Relaxed structures: CaSnCl4

In CaSnCl4, a fraction x of the Sn atoms was replaced by Ge. Every composition used one cell of 12 atoms with 2 of these sites, and the atoms and the lattice relaxed.

CaSnCl4 (started in C2/m), relaxed in LDA (CP2K):
{"group": "P-1", "cell": {"a": 4.077, "b": 6.756, "c": 6.824, "alpha": 63.68, "beta": 72.63, "gamma": 72.45}, "sites": [["Ca", "1a", 0, 0, 0], ["Cl", "2i", 0.1326, 0.546, 0.1886], ["Cl", "2i", 0.3709, 0.9735, 0.2848], ["Sn", "1h", 0.5, 0.5, 0.5]]}

Ca2SnGeCl8 (P-1), relaxed in rVV10 (our DFT code):
{"group": "P-1", "cell": {"a": 7.004, "b": 7.027, "c": 8.199, "alpha": 106.99, "beta": 106.96, "gamma": 108.25}, "sites": [["Ca", "1a", 0, 0, 0], ["Ca", "1b", 0, 0, 0.5], ["Cl", "2i", 0.0258, 0.2818, 0.8274], ["Cl", "2i", 0.0453, 0.2943, 0.3345], ["Cl", "2i", 0.4557, 0.201, 0.652], ["Cl", "2i", 0.4573, 0.1978, 0.1757], ["Ge", "1h", 0.5, 0.5, 0.5], ["Sn", "1e", 0.5, 0.5, 0]]}

Ca2SnGeCl8 (P-1), relaxed in LDA (CP2K):
{"group": "P-1", "cell": {"a": 6.753, "b": 6.778, "c": 8.011, "alpha": 107.21, "beta": 107.2, "gamma": 107.07}, "sites": [["Ca", "1a", 0, 0, 0], ["Ca", "1b", 0, 0, 0.5], ["Cl", "2i", 0.0245, 0.2864, 0.8283], ["Cl", "2i", 0.0466, 0.2998, 0.3361], ["Cl", "2i", 0.4603, 0.2009, 0.6519], ["Cl", "2i", 0.4621, 0.1975, 0.1781], ["Ge", "1h", 0.5, 0.5, 0.5], ["Sn", "1e", 0.5, 0.5, 0]]}

CaGeCl4 (C2/m), relaxed in r2SCAN+rVV10 (our DFT code):
{"group": "C2/m", "cell": {"a": 13.461, "b": 3.975, "c": 6.904, "beta": 120.74}, "sites": [["Ca", "2a", 0, 0, 0], ["Cl", "4i", 0.123, 0.5, 0.2957], ["Cl", "4i", 0.124, 0, 0.7857], ["Ge", "2d", 0, 0.5, 0.5]]}

CaGeCl4 (C2/m), relaxed in rVV10 (our DFT code):
{"group": "C2/m", "cell": {"a": 13.382, "b": 4.017, "c": 6.971, "beta": 121.3}, "sites": [["Ca", "2a", 0, 0, 0], ["Cl", "4i", 0.1257, 0.5, 0.2958], ["Cl", "4i", 0.1273, 0, 0.7915], ["Ge", "2d", 0, 0.5, 0.5]]}

CaGeCl4 (C2/m), relaxed in LDA (CP2K):
{"group": "C2/m", "cell": {"a": 12.876, "b": 3.916, "c": 6.821, "beta": 121.78}, "sites": [["Ca", "2a", 0, 0, 0], ["Cl", "4i", 0.1282, 0.5, 0.3015], ["Cl", "4i", 0.1295, 0, 0.7907], ["Ge", "2d", 0, 0.5, 0.5]]}
